Relaxed point defects in NbSeOF7 (Pnma)

Each is one defect in a periodic cell, named by the atoms that it adds and removes. Nearby atoms may have rearranged, and its site needn't be the most stable one. Unless it was free, the lattice is the bulk crystal's, which may come from another functional.

One F vacancy (F55Nb8O8Se8, charge +1), loosely relaxed in r2SCAN+rVV10:
79
Lattice="0 7.7629 -6.9472 0 7.7629 6.9472 10.9213 0 0" pbc="T T T"
F 4.338 7.078 -5.581
F 1.706 7.905 -5.376
Se 5.469 5.819 -5.195
Se 0.013 5.861 -5.214
Nb 7.129 9.704 -4.851
F 9.865 7.161 -4.761
F 6.984 7.782 -4.782
F 0.211 9.716 -4.32
O 5.277 5.804 -3.564
F 2.554 5.776 -3.5
O 5.583 9.713 -3.401
F 8.349 9.711 -3.39
F 7.984 5.803 -2.769
F 10.79 5.78 -2.57
F 1.074 3.182 -2.214
F 3.932 3.887 -2.075
Nb 3.803 5.818 -2.068
F 3.898 7.75 -2.143
F 1.081 8.445 -2.087
F 1.087 10.949 -2.072
F 3.898 11.662 -2.127
Se 5.446 9.708 -1.761
Se 10.875 9.697 -1.675
F 9.445 3.811 -1.479
F 6.622 3.203 -1.374
Nb 9.251 5.759 -1.409
F 6.589 8.454 -1.4
F 6.584 10.966 -1.393
Nb 9.254 13.644 -1.412
F 9.396 7.667 -1.271
F 9.406 11.737 -1.251
F 5.324 5.85 -0.888
F 5.324 13.578 -0.889
F 2.522 5.819 -0.701
F 2.521 13.607 -0.701
O 0.068 1.922 -0.304
F 8.054 5.62 0.046
O 0.17 9.686 -0.048
F 2.929 9.7 -0.032
F 8.054 13.786 0.041
O 10.761 5.692 0.108
O 10.76 13.743 0.108
F 2.98 1.936 0.168
F 8.401 9.695 0.691
F 8.46 1.937 0.775
F 5.655 1.933 0.861
F 5.6 9.695 0.866
Nb 1.324 1.94 1.066
F 4.339 4.563 1.366
F 4.33 7.081 1.358
F 1.48 7.798 1.385
Nb 1.697 9.708 1.382
F 1.477 11.617 1.355
F 4.334 12.325 1.356
F 1.7 3.746 1.541
Se 0.017 5.793 1.735
Se 5.467 5.826 1.752
Nb 7.117 9.702 2.049
F 6.986 3.864 2.149
F 9.77 7.025 2.083
F 6.996 7.776 2.104
F 6.995 11.628 2.091
F 9.762 12.395 2.069
F 9.862 4.497 2.177
F 0.148 9.723 2.651
F 2.924 9.714 2.785
O 5.276 5.833 3.384
F 2.555 5.86 3.446
F 8.39 9.706 3.474
O 5.66 9.709 3.562
F 7.99 5.82 4.173
F 10.798 5.848 4.383
F 1.064 8.458 4.706
Nb 3.802 5.831 4.879
F 3.929 7.763 4.859
Se 10.817 9.705 4.896
Se 5.488 9.707 5.196
F 9.435 7.83 5.446
F 6.623 8.447 5.573

One F vacancy (F55Nb8O8Se8, charge -1), loosely relaxed in r2SCAN+rVV10:
79
Lattice="0 7.7629 -6.9472 0 7.7629 6.9472 10.9213 0 0" pbc="T T T"
F 4.344 6.995 -5.583
Nb 1.404 9.319 -5.54
Se 0.184 6.646 -5.309
Nb 7.062 9.702 -4.872
F 6.907 7.788 -4.743
F 9.677 7.433 -4.619
F 2.679 8.874 -4.217
F 0.093 9.642 -4.137
O 5.299 5.736 -3.569
F 2.597 5.852 -3.528
O 5.554 9.767 -3.38
F 8.274 9.792 -3.424
F 7.991 5.826 -2.791
F 10.882 5.907 -2.504
F 3.914 3.894 -2.077
Nb 3.802 5.828 -2.074
F 3.984 7.744 -2.113
F 3.915 11.663 -2.113
F 1.082 8.443 -1.97
F 1.21 10.942 -2.015
F 1.226 3.05 -1.866
Se 5.424 9.737 -1.742
Se 0.003 9.759 -1.602
Nb 9.299 5.859 -1.459
F 9.36 7.793 -1.363
F 6.585 8.486 -1.411
F 6.562 10.993 -1.362
F 6.543 3.193 -1.298
F 9.426 3.938 -1.347
Nb 9.382 13.689 -1.345
F 9.598 11.77 -1.06
F 5.343 5.831 -0.909
F 5.288 13.605 -0.928
F 2.492 13.63 -0.767
F 2.54 5.84 -0.698
O 10.9 1.579 -0.16
F 8.071 5.86 0.01
F 2.95 9.531 0.042
O 0.212 9.734 0.023
F 8.025 13.872 -0.02
O 10.767 14.221 -0.024
F 2.621 0.94 0.068
O 10.763 5.883 0.092
F 8.307 1.898 0.686
F 8.462 9.623 0.696
F 5.517 1.915 0.912
F 5.676 9.685 0.891
F 1.322 3.477 1.119
F 4.354 4.606 1.303
F 1.791 11.65 1.27
F 4.435 12.256 1.315
F 4.395 7.114 1.352
F 1.469 7.83 1.536
Nb 1.716 9.771 1.479
Se 0.001 5.794 1.719
Se 5.511 5.834 1.733
Se 5.521 13.542 1.752
F 9.952 12.856 1.906
F 6.928 3.87 2.045
F 9.75 4.552 2.044
F 7.051 11.642 2.038
Nb 7.206 9.719 2.067
F 9.809 7.057 2.154
F 7.043 7.802 2.218
F 0.188 9.932 2.641
F 2.979 9.717 2.868
F 2.593 5.746 3.354
O 5.305 5.797 3.359
F 8.391 9.84 3.529
O 5.678 9.772 3.555
F 8.069 5.552 4.268
F 10.824 5.751 4.294
F 3.93 7.747 4.697
F 1.038 8.364 4.663
Nb 3.778 5.834 4.831
F 9.252 7.816 5.08
Se 10.865 9.624 5.173
Se 5.425 9.713 5.171
F 6.537 8.445 5.578

One interstitial F atom (F57Nb8O8Se8, charge +1), loosely relaxed in r2SCAN+rVV10:
81
Lattice="0 7.7629 -6.9472 0 7.7629 6.9472 10.9213 0 0" pbc="T T T"
F 4.352 7.084 -5.47
F 1.622 7.916 -5.287
Se 5.492 5.81 -5.192
Se 0.02 5.864 -5.235
Nb 7.172 9.716 -4.825
F 9.861 7.104 -4.668
F 6.955 7.818 -4.544
F 0.071 9.843 -4.46
F 2.732 10.355 -4.207
O 5.281 5.644 -3.566
F 2.585 5.808 -3.509
F 3.202 9.197 -3.421
F 8.447 9.853 -3.416
O 5.748 9.98 -3.294
F 8.014 5.483 -2.784
F 10.81 5.625 -2.594
F 0.91 8.382 -2.285
F 1.112 3.034 -2.164
F 4.067 7.754 -2.241
Nb 3.827 5.807 -2.074
F 0.987 10.877 -2.057
F 3.843 3.894 -1.917
F 3.907 11.712 -1.9
Se 5.475 1.967 -1.698
Se 10.765 9.62 -1.709
Se 5.537 9.817 -1.672
F 9.3 7.6 -1.548
Nb 9.275 5.68 -1.426
F 6.7 8.566 -1.378
Nb 9.245 13.593 -1.397
F 6.584 3.22 -1.228
F 9.562 3.751 -1.24
F 6.614 11.068 -1.144
F 9.432 11.712 -1.056
F 5.348 5.901 -0.898
F 5.326 13.731 -0.89
F 2.541 6.037 -0.737
F 2.528 13.822 -0.716
O 0.078 1.629 -0.388
O 0.146 9.459 -0.1
F 2.897 9.574 -0.138
F 8.044 5.691 0.01
F 8.034 13.868 0.032
F 2.914 1.836 0.096
O 10.74 5.935 0.084
O 10.737 13.873 0.1
F 8.385 9.559 0.746
F 8.474 1.771 0.789
F 5.655 1.848 0.942
F 5.569 9.609 0.926
Nb 1.285 1.914 1.031
F 1.439 11.618 1.05
F 1.456 3.823 1.072
F 4.373 12.347 1.246
F 4.373 4.558 1.27
Nb 1.686 9.722 1.294
F 4.336 7.057 1.426
F 1.549 7.819 1.543
Se 0.007 5.869 1.714
Se 5.487 5.8 1.755
F 6.987 11.62 1.945
F 7.055 3.87 1.957
F 9.78 12.367 1.963
F 9.799 4.595 2.054
Nb 7.099 9.696 2.095
F 9.804 7.108 2.172
F 6.962 7.784 2.316
F 0.163 9.844 2.562
F 2.939 9.929 2.659
F 2.558 5.735 3.449
O 5.272 5.692 3.381
F 8.37 9.852 3.51
O 5.66 9.848 3.619
F 7.968 5.608 4.215
F 10.767 5.714 4.378
F 0.991 8.33 4.504
F 3.959 7.792 4.662
Se 10.802 9.594 4.845
Nb 3.806 5.874 4.876
F 9.382 7.767 5.253
F 6.631 8.479 5.561

One interstitial F atom (F57Nb8O8Se8, charge -1), loosely relaxed in r2SCAN+rVV10:
81
Lattice="0 7.7629 -6.9472 0 7.7629 6.9472 10.9213 0 0" pbc="T T T"
F 7.769 8.195 -6.217
F 1.508 7.737 -5.519
F 4.223 7.099 -5.39
Se 5.506 5.97 -5.094
Nb 7.172 9.569 -5.022
F 9.793 7.016 -4.772
F 0.136 9.706 -4.415
F 6.508 7.768 -4.241
F 2.928 9.754 -4.231
O 5.22 5.619 -3.505
F 8.313 9.525 -3.486
F 2.499 5.669 -3.406
O 5.626 9.954 -3.418
F 7.936 5.736 -2.718
F 10.743 5.774 -2.573
F 3.925 7.733 -2.252
F 1.09 8.377 -2.202
F 1.12 10.888 -2.168
F 1.095 3.155 -2.111
Nb 3.801 5.83 -2.022
Se 5.447 1.994 -1.783
F 3.884 3.896 -1.839
Se 10.889 9.642 -1.789
Se 5.474 9.797 -1.818
F 3.818 11.79 -1.812
Nb 9.253 13.521 -1.451
Nb 9.229 5.786 -1.375
F 9.382 7.712 -1.384
F 6.605 8.519 -1.438
F 9.453 11.595 -1.405
F 6.583 3.204 -1.254
F 9.42 3.87 -1.317
F 6.603 11.035 -1.288
F 5.287 13.883 -0.875
F 5.322 5.899 -0.835
F 2.485 13.949 -0.747
F 2.534 5.983 -0.641
O 0.182 9.623 -0.159
O 0.165 1.797 -0.146
F 2.872 1.787 -0.098
F 2.896 9.617 -0.132
F 8.009 13.407 -0.039
F 8.031 5.833 0.091
O 10.743 5.847 0.102
O 10.705 13.608 0.09
F 8.385 9.613 0.7
F 5.556 1.813 0.846
F 5.573 9.682 0.911
F 8.583 2.644 0.954
F 1.505 3.816 1.199
F 1.536 11.638 1.163
F 4.489 12.427 1.249
F 4.291 4.513 1.324
Nb 1.689 9.717 1.32
Nb 1.659 1.899 1.353
F 1.567 7.79 1.388
F 4.393 6.988 1.489
Se 0.066 5.831 1.724
Se 0.009 13.552 1.714
Se 5.5 5.663 1.804
F 6.777 3.801 2.031
F 7.078 11.679 1.987
Nb 7.104 9.753 2.06
F 9.821 12.266 2.089
F 9.855 4.598 2.156
F 9.884 7.106 2.159
F 6.948 7.845 2.296
F 0.167 9.764 2.504
F 2.959 9.825 2.682
O 5.27 5.612 3.436
F 2.556 5.778 3.434
F 8.353 9.812 3.504
O 5.616 9.989 3.545
F 8.015 5.741 4.101
F 10.828 5.746 4.379
F 3.964 7.834 4.534
F 1.078 8.413 4.698
Nb 3.793 5.931 4.878
Se 10.875 9.652 5.179
F 6.599 8.475 5.331
F 9.378 7.681 5.471

One interstitial Nb atom (F56Nb9O8Se8, charge +5), loosely relaxed in r2SCAN+rVV10:
81
Lattice="0 7.7629 -6.9472 0 7.7629 6.9472 10.9213 0 0" pbc="T T T"
F 4.411 7.06 -5.747
F 1.506 8.035 -5.508
F 7.128 7.677 -5.095
Se 10.903 5.802 -4.926
F 9.779 7.083 -4.799
Nb 7.144 9.54 -4.781
F 3.021 10.009 -4.282
F 2.405 5.874 -3.664
O 5.287 5.868 -3.749
F 8.468 9.531 -3.433
O 5.748 9.406 -3.282
F 7.854 5.861 -2.972
F 10.636 5.81 -2.746
Nb 3.842 5.849 -2.506
F 1.061 3.151 -2.413
F 1.036 8.455 -2.388
F 4.037 11.664 -2.361
F 3.845 3.981 -2.207
F 3.855 7.71 -2.156
F 1.128 10.913 -1.849
Se 5.488 2.027 -1.671
Se 10.917 1.973 -1.715
Se 5.51 9.594 -1.653
Se 10.898 9.629 -1.678
F 9.302 3.905 -1.548
Nb 9.035 5.794 -1.531
F 9.338 7.681 -1.456
F 6.689 10.813 -1.341
F 9.406 11.687 -1.317
F 6.498 3.365 -1.239
F 6.511 8.279 -1.148
Nb 9.564 13.581 -1.118
F 2.373 13.463 -1.042
F 2.38 5.846 -0.898
F 5.241 13.474 -0.849
F 4.724 5.831 -0.632
F 7.733 5.784 -0.165
F 7.905 13.564 -0.236
O 0.247 2.301 -0.11
F 2.941 2.381 -0.06
O 0.244 9.326 -0.072
O 10.516 5.725 0.003
F 2.923 9.277 -0.045
O 10.848 13.559 0.291
F 8.381 9.617 0.76
F 8.336 2.329 0.851
Nb 3.285 5.849 0.892
F 5.619 9.695 0.972
F 5.636 2.104 1.053
F 1.886 4.407 1.187
F 1.82 7.232 1.2
Nb 1.716 2.134 1.347
F 4.354 12.32 1.288
F 4.435 4.484 1.439
F 4.369 7.27 1.401
Nb 1.712 9.514 1.379
F 1.539 11.38 1.47
Se 5.531 13.55 1.493
Se 10.519 5.782 1.635
F 9.417 7.089 1.883
F 9.276 4.617 1.98
F 7.007 11.733 2.037
Nb 7.141 9.814 2.133
F 9.763 12.299 2.155
F 7.008 7.813 2.408
F 0.336 2.774 2.472
F 0.318 8.948 2.526
Se 6.866 5.752 2.629
F 3.012 9.325 2.692
F 6.934 3.859 2.786
F 2.891 5.846 3.02
O 5.51 5.919 3.464
F 8.438 9.852 3.504
O 5.704 9.85 3.648
F 7.976 5.896 3.996
F 10.61 5.849 4.242
Nb 3.848 5.782 4.797
F 3.966 7.678 4.801
F 1.152 8.451 5.095
F 9.412 7.722 5.705
F 6.66 8.586 5.688

One interstitial Nb atom (F56Nb9O8Se8, charge +4, atomic moments summing to 0.7 μB), loosely relaxed in r2SCAN+rVV10:
81
Lattice="0 7.7629 -6.9472 0 7.7629 6.9472 10.9213 0 0" pbc="T T T"
F 4.459 7.084 -5.805
F 1.568 8.025 -5.572
F 7.115 7.695 -5.071
Se 10.917 5.791 -5.048
Nb 7.132 9.58 -4.86
F 9.8 7.077 -4.753
F 0.316 10.462 -4.47
F 3.005 10.001 -4.296
O 5.281 5.928 -3.759
F 2.4 5.899 -3.674
F 8.432 9.613 -3.488
O 5.724 9.409 -3.354
F 7.857 5.891 -2.852
Nb 3.839 5.846 -2.525
F 10.719 5.829 -2.513
F 0.978 3.182 -2.411
F 0.955 8.437 -2.352
F 4.164 11.656 -2.433
F 3.842 3.966 -2.301
F 3.828 7.701 -2.128
F 1.134 10.891 -1.895
Se 5.479 1.974 -1.737
Se 10.885 1.958 -1.712
Se 5.505 9.616 -1.729
Se 10.859 9.666 -1.669
F 9.272 3.878 -1.51
Nb 9.106 5.792 -1.47
F 6.499 3.323 -1.36
F 6.721 10.806 -1.439
F 9.299 7.699 -1.312
F 6.486 8.29 -1.202
F 9.5 11.696 -1.186
F 2.514 13.414 -1.156
Nb 9.369 13.617 -1.175
F 2.34 5.798 -0.913
F 5.36 13.462 -0.857
F 4.685 5.771 -0.647
O 0.235 2.297 -0.111
F 2.923 2.443 -0.08
F 7.784 5.721 -0.076
F 2.908 9.253 -0.058
O 0.229 9.39 -0.06
O 10.455 5.696 0.194
F 8.083 13.519 0.227
O 10.877 13.527 0.258
F 8.384 9.768 0.71
F 8.348 2.28 0.76
F 5.616 2.006 0.935
Nb 3.217 5.828 0.879
F 5.595 9.829 0.888
F 1.815 4.399 1.219
F 1.776 7.232 1.182
Nb 1.702 2.127 1.323
F 4.324 7.261 1.318
F 4.381 12.359 1.279
F 4.346 4.438 1.409
Nb 1.703 9.514 1.368
F 1.618 11.377 1.476
Se 5.569 13.58 1.484
Se 10.499 5.777 1.826
F 6.905 7.82 2.022
F 9.389 7.075 2.1
Nb 7.114 9.832 2.065
F 9.303 4.591 2.241
Se 6.715 5.792 2.24
F 6.979 11.742 2.159
F 9.781 12.291 2.227
F 6.819 3.849 2.483
F 0.307 8.967 2.523
F 3.002 9.289 2.683
F 2.911 5.867 2.988
O 5.571 5.975 3.405
F 8.381 9.67 3.456
O 5.677 9.735 3.577
F 10.708 5.901 4.387
F 7.986 5.984 4.493
Nb 4.021 5.788 4.718
F 4.024 7.695 4.824
F 1.178 8.503 5.063
F 6.664 8.549 5.635
F 9.55 7.766 5.982

One interstitial Se atom (F56Nb8O8Se9, charge +4), loosely relaxed in r2SCAN+rVV10:
81
Lattice="0 7.7629 -6.9472 0 7.7629 6.9472 10.9213 0 0" pbc="T T T"
F 1.404 7.842 -5.573
F 4.333 7.063 -5.514
Se 5.437 5.796 -5.093
F 7.122 7.718 -5.092
Se 10.886 5.822 -5.026
F 9.73 7.082 -4.904
Nb 7.173 9.568 -4.787
F 0.225 10.051 -4.438
F 2.995 9.678 -4.253
F 2.405 5.826 -3.885
O 5.159 5.811 -3.461
F 8.422 9.545 -3.379
O 5.724 9.444 -3.309
F 7.83 5.878 -2.955
F 10.607 5.832 -2.796
F 4.004 11.715 -2.431
F 1.137 3.22 -2.322
Nb 3.428 5.825 -2.344
F 1.14 8.428 -2.304
F 3.783 3.979 -2.11
F 3.804 7.672 -2.129
F 1.185 10.942 -2.032
Se 0.041 9.663 -1.772
Se 5.457 2.077 -1.69
Se 5.467 9.542 -1.684
F 9.305 3.925 -1.556
Nb 9.052 5.818 -1.546
F 9.338 7.704 -1.471
F 9.421 11.703 -1.525
F 6.498 3.387 -1.257
F 6.597 10.793 -1.292
F 1.969 5.847 -1.161
F 6.504 8.25 -1.198
Nb 9.615 13.586 -1.248
F 2.411 13.509 -1.022
F 5.225 13.54 -0.679
F 4.435 5.835 -0.44
F 7.934 13.57 -0.404
O 0.244 2.148 -0.152
F 2.961 1.907 -0.083
F 7.792 5.8 -0.129
O 0.235 9.519 -0.143
F 2.952 9.718 -0.072
O 10.554 5.761 -0.049
O 10.84 13.568 0.191
F 8.392 2.293 0.848
F 8.415 9.534 0.79
F 5.66 9.525 1.025
F 5.67 2.236 1.074
F 1.859 3.986 1.243
Se 3.372 5.844 1.191
F 1.81 7.645 1.234
Nb 1.711 1.974 1.343
Nb 1.698 9.664 1.352
F 1.417 11.562 1.4
F 4.33 12.292 1.448
F 4.46 4.597 1.622
Se 10.728 5.801 1.569
F 4.419 7.126 1.602
F 9.631 7.087 1.936
F 9.577 4.578 1.998
F 7.088 11.691 2.02
Nb 7.179 9.806 2.148
F 9.724 12.333 2.059
F 7.067 7.755 2.482
F 0.208 9.373 2.516
Se 6.89 5.782 2.617
F 7.056 3.881 2.745
F 2.983 9.676 2.703
F 2.856 5.84 3.04
O 5.659 5.877 3.648
F 8.415 9.773 3.567
O 5.706 9.857 3.635
F 8.158 5.886 3.821
F 10.78 5.847 4.181
F 3.954 7.668 4.621
Nb 3.953 5.801 4.912
F 1.188 8.465 4.911
Se 0.044 9.745 5.167
F 9.422 7.714 5.488
F 6.586 8.605 5.715

One interstitial Se atom (F56Nb8O8Se9, charge +3, atomic moments summing to 0.7 μB), loosely relaxed in r2SCAN+rVV10:
81
Lattice="0 7.7629 -6.9472 0 7.7629 6.9472 10.9213 0 0" pbc="T T T"
F 1.533 7.893 -5.652
F 4.403 7.078 -5.641
Se 0.011 5.79 -5.141
Se 5.482 5.816 -5.141
F 7.161 7.7 -5.038
F 9.795 7.068 -4.89
Nb 7.174 9.574 -4.856
F 0.198 10.003 -4.443
F 2.983 9.78 -4.248
F 2.431 5.884 -3.91
O 5.159 5.874 -3.522
O 5.71 9.417 -3.376
F 8.402 9.633 -3.426
F 7.826 5.914 -2.848
F 10.639 5.851 -2.638
F 4.094 11.691 -2.463
Nb 3.447 5.821 -2.36
F 1.056 3.255 -2.344
F 3.813 3.96 -2.254
F 1.076 8.413 -2.295
F 3.806 7.673 -2.122
F 1.211 10.914 -2.07
Se 0.021 1.982 -1.762
Se 5.448 2.024 -1.75
Se 5.459 9.564 -1.756
Se 0.023 9.693 -1.764
F 9.269 3.918 -1.496
Nb 9.102 5.831 -1.491
F 6.626 10.795 -1.405
F 9.512 11.692 -1.353
F 6.494 3.338 -1.329
F 9.311 7.731 -1.341
Nb 9.443 13.618 -1.263
F 1.935 5.793 -1.241
F 6.473 8.267 -1.223
F 2.614 13.487 -1.064
F 5.431 13.519 -0.76
F 4.373 5.763 -0.476
O 0.252 2.197 -0.145
F 2.96 2.159 -0.074
F 7.807 5.779 -0.061
F 2.957 9.535 -0.073
O 0.247 9.556 -0.138
O 10.502 5.749 0.118
F 8.141 13.524 0.118
O 10.909 13.514 0.158
F 8.418 9.672 0.726
F 8.403 2.223 0.761
F 5.647 9.719 0.942
F 5.65 2.066 0.966
Se 3.222 5.812 1.199
Nb 1.7 2.015 1.34
F 1.716 4.06 1.342
F 1.677 7.576 1.259
Nb 1.702 9.615 1.351
F 1.58 11.508 1.404
F 4.381 12.311 1.382
F 4.275 7.12 1.534
F 4.289 4.534 1.603
Se 10.655 5.813 1.74
F 9.544 7.098 2.095
F 6.925 7.767 2.111
Nb 7.17 9.824 2.092
F 9.795 12.287 2.112
F 9.506 4.589 2.197
F 7.131 11.707 2.181
Se 6.777 5.8 2.269
F 6.914 3.846 2.475
F 0.196 9.389 2.509
F 2.988 9.523 2.703
F 2.806 5.854 3.031
O 5.641 5.91 3.47
F 8.376 9.544 3.513
O 5.689 9.791 3.572
F 10.814 5.896 4.313
F 8.071 6.01 4.38
F 4.009 7.692 4.649
Nb 4.145 5.8 4.834
F 1.219 8.525 4.919
F 6.591 8.559 5.641
F 9.583 7.775 5.839

F in place of one Nb atom (F57Nb7O8Se8, charge -2, atomic moments summing to 1.8 μB), loosely relaxed in r2SCAN+rVV10:
80
Lattice="0 7.7629 -6.9472 0 7.7629 6.9472 10.9213 0 0" pbc="T T T"
F 4.352 6.984 -5.766
F 1.117 7.343 -5.841
Se 0.129 5.905 -5.276
F 9.799 7.076 -4.926
F 6.969 7.7 -4.882
F 2.402 9.025 -4.864
Nb 7.062 9.636 -4.944
F 3.001 10.102 -4.149
O 5.263 5.802 -3.703
F 2.556 6.157 -3.692
F 8.378 9.628 -3.589
F 0.153 9.987 -3.481
O 5.739 9.73 -3.292
F 7.959 5.955 -2.831
F 10.818 5.901 -2.595
F 3.667 4.021 -2.438
Nb 3.743 5.96 -2.243
F 3.995 7.865 -2.222
F 4.001 11.476 -2.045
F 1.257 8.502 -1.934
F 1.08 3.37 -1.795
Se 5.58 9.683 -1.661
Se 0.1 9.772 -1.705
F 1.252 11.066 -1.644
F 9.322 11.641 -1.563
F 9.228 3.979 -1.483
Nb 9.263 5.919 -1.473
F 9.376 7.841 -1.485
Se 0 2.079 -1.373
F 6.715 8.396 -1.355
Nb 9.345 13.571 -1.409
F 6.715 10.942 -1.277
F 5.703 3.184 -1.148
F 5.257 5.838 -1.067
F 5.237 13.577 -1.047
F 2.494 5.937 -0.859
F 3.608 1.904 -0.76
F 2.454 13.45 -0.821
F 7.964 5.967 -0.065
F 7.94 13.572 -0.104
O 10.668 5.868 0.013
O 10.672 13.372 0.046
O 0.454 9.574 0.139
O 10.856 2.328 0.26
F 3.161 9.498 0.32
F 8.109 1.842 0.447
F 8.601 9.575 0.748
F 5.837 9.615 0.835
F 5.373 1.825 1.156
F 4.401 4.552 1.151
F 4.449 12.231 1.217
F 0.975 4.079 1.271
F 4.414 7.051 1.343
Se 0.001 5.674 1.648
Nb 1.684 9.578 1.561
F 1.76 11.516 1.63
Se 5.517 13.543 1.617
Se 5.524 5.761 1.687
F 1.695 7.618 1.702
F 6.997 3.811 1.957
F 9.6 4.62 2.034
F 7.152 11.622 1.959
F 9.854 7.072 2.052
Nb 7.311 9.706 2.087
F 9.813 12.372 2.129
F 6.976 7.821 2.306
F 0.338 9.592 2.976
F 3.063 9.615 3.02
F 2.566 5.286 3.283
O 5.273 5.62 3.299
O 5.793 10.059 3.503
F 8.49 9.703 3.562
F 8.047 5.943 4.159
F 10.823 5.819 4.277
F 3.646 7.511 4.437
Nb 3.704 5.627 4.749
Se 4.85 9.79 4.862
F 1.248 8.646 5.435
F 5.781 8.499 5.528
F 9.472 7.745 5.661

F in place of one Nb atom (F57Nb7O8Se8, charge -4), loosely relaxed in r2SCAN+rVV10:
80
Lattice="0 7.7629 -6.9472 0 7.7629 6.9472 10.9213 0 0" pbc="T T T"
F 4.5 7.132 -5.684
F 1.147 7.253 -5.721
Se 0.087 5.884 -5.197
Se 5.584 5.856 -5.208
F 3.109 9.69 -5.215
F 9.803 7.097 -4.821
F 7.129 7.766 -4.764
Nb 7.245 9.7 -4.768
F 2.843 9.621 -3.81
F 0.07 9.708 -3.767
O 5.297 5.94 -3.594
F 2.583 6.329 -3.649
O 5.724 9.684 -3.283
F 8.362 9.69 -3.243
F 7.969 5.825 -2.717
F 3.609 4.121 -2.567
F 10.793 5.796 -2.547
Nb 3.71 5.988 -2.177
F 1.205 3.232 -2.056
F 4.001 7.894 -2.057
F 1.159 8.403 -2.067
F 1.154 11.021 -2.078
F 4.004 11.499 -2.105
Se 0.008 9.711 -1.955
Se 5.565 9.697 -1.64
Se 0.072 1.948 -1.536
F 9.325 7.777 -1.495
F 9.319 11.639 -1.53
F 5.619 3.176 -1.261
F 9.248 3.914 -1.3
Nb 9.287 5.846 -1.341
F 6.691 8.415 -1.304
F 6.691 10.985 -1.328
Nb 9.283 13.567 -1.341
F 5.205 5.807 -0.985
F 5.2 13.579 -0.987
F 2.431 5.942 -0.825
F 2.427 13.426 -0.827
F 3.62 1.964 -0.445
O 0.391 9.721 -0.164
O 0.28 1.951 0.037
F 7.888 5.884 -0.017
F 3.083 9.722 -0.037
F 7.883 13.502 -0.019
O 10.611 5.943 0.115
O 10.606 13.438 0.111
F 8.498 1.954 0.798
F 5.732 9.71 0.797
F 8.429 9.721 0.791
F 5.707 1.935 1.101
F 1.129 4.366 1.27
F 4.506 4.509 1.269
F 4.416 7.012 1.328
F 1.707 7.757 1.326
Nb 1.643 9.708 1.276
F 4.418 12.394 1.33
F 1.717 11.658 1.359
Se 5.586 5.791 1.741
Se 0.081 5.757 1.759
F 9.706 7.028 2.13
F 6.959 7.747 2.092
F 6.955 11.664 2.115
F 9.707 12.388 2.14
F 7.12 3.871 2.208
F 9.787 4.559 2.152
Nb 7.128 9.704 2.202
F 0.268 9.705 2.608
F 3.049 9.693 2.633
F 2.584 5.333 3.282
O 5.298 5.721 3.355
F 8.529 9.688 3.486
O 5.828 9.696 3.589
F 7.964 5.863 4.234
F 10.79 5.866 4.4
F 3.596 7.514 4.405
Nb 3.706 5.643 4.766
F 1.212 8.431 4.9
Se 4.636 9.702 4.967
F 9.253 7.734 5.68
F 5.605 8.458 5.694

F in place of one Nb atom (F57Nb7O8Se8, charge -3, atomic moments summing to 0.9 μB), loosely relaxed in r2SCAN+rVV10:
80
Lattice="0 7.7629 -6.9472 0 7.7629 6.9472 10.9213 0 0" pbc="T T T"
F 1.134 7.338 -5.878
F 4.409 6.98 -5.74
F 9.831 7.102 -4.928
F 7.004 7.716 -4.814
F 2.409 8.973 -4.823
Nb 7.088 9.656 -4.832
F 3.024 10.043 -4.11
O 5.272 5.797 -3.671
F 2.562 6.261 -3.686
F 0.137 9.945 -3.603
F 8.404 9.612 -3.47
O 5.787 9.761 -3.181
F 7.952 5.941 -2.83
F 10.81 5.88 -2.603
F 3.56 4.102 -2.468
Nb 3.738 5.996 -2.231
F 4.037 7.904 -2.22
F 3.989 11.469 -2.053
F 1.193 8.473 -2.026
F 1.096 3.362 -1.853
Se 0.041 9.758 -1.804
F 1.182 11.072 -1.775
F 9.298 11.693 -1.631
F 9.236 3.935 -1.536
Nb 9.255 5.877 -1.477
Se 5.599 9.701 -1.546
Se 0.016 2.064 -1.448
F 9.349 7.793 -1.45
Nb 9.343 13.608 -1.42
F 6.729 8.411 -1.257
F 6.704 10.987 -1.17
F 5.611 3.184 -1.116
F 5.242 5.864 -1.042
F 5.236 13.553 -1.035
F 2.484 6.017 -0.845
F 2.46 13.432 -0.83
F 3.605 1.922 -0.463
F 7.96 5.838 -0.068
F 7.945 13.626 -0.11
O 10.667 5.811 -0.002
O 0.383 9.594 -0.001
O 10.663 13.385 0.032
F 3.073 9.514 0.061
O 10.895 2.285 0.185
F 8.152 1.868 0.566
F 8.441 9.668 0.779
F 5.739 9.637 0.891
F 4.47 4.561 1.202
F 4.452 12.24 1.242
F 5.406 1.867 1.288
F 1.059 4.129 1.266
F 4.427 7.055 1.344
Nb 1.674 9.593 1.397
F 1.722 11.538 1.448
F 1.656 7.623 1.519
Se 0.039 5.66 1.629
Se 5.574 5.804 1.71
Se 5.555 13.519 1.655
Se 0.14 13.674 1.656
F 9.864 7.034 2.023
F 7.062 11.647 2.043
F 7.066 3.834 2.072
F 9.682 4.575 2.066
F 9.811 12.408 2.118
F 7.001 7.731 2.164
Nb 7.183 9.692 2.243
F 3.122 9.611 2.704
F 0.405 9.61 2.868
F 2.587 5.277 3.27
O 5.3 5.681 3.325
F 8.676 9.615 3.435
O 5.991 9.8 3.705
F 8.051 6.011 4.146
F 10.835 5.881 4.275
F 3.575 7.497 4.423
Nb 3.721 5.622 4.746
Se 4.697 9.715 5.021
F 1.263 8.632 5.318
F 9.484 7.785 5.668
F 5.644 8.458 5.753
